Relaxed crystal structures

IrPSe (P213), relaxed in rev-vdW-DF2:
{"group": "P2_13", "cell": {"a": 5.845}, "sites": [["Ir", "4a", 0.9856, 0.9856, 0.9856], ["P", "4a", 0.3841, 0.3841, 0.3841], ["Se", "4a", 0.6161, 0.6161, 0.6161]]}

IrPSe (Pca21), relaxed in rev-vdW-DF2:
{"group": "Pca2_1", "cell": {"a": 5.843, "b": 5.886, "c": 5.821}, "sites": [["Ir", "4a", 0.9846, 0.2689, 0.006], ["P", "4a", 0.3826, 0.6248, 0.3822], ["Se", "4a", 0.6145, 0.8604, 0.6127]]}

Au3PSe (R3m), relaxed in rev-vdW-DF2:
{"group": "R3m", "cell": {"a": 7.793, "c": 6.123}, "sites": [["Au", "9b", 0.1616, 0.8384, 0.329], ["P", "3a", 0, 0, 0.2067], ["Se", "3a", 0, 0, 0.8212]]}

Pt2PI (P-4m2), relaxed in rev-vdW-DF2:
{"group": "P-4m2", "cell": {"a": 3.546, "c": 7.158}, "sites": [["Pt", "2g", 0, 0.5, 0.2044], ["P", "1a", 0, 0, 0], ["I", "1d", 0, 0, 0.5]]}
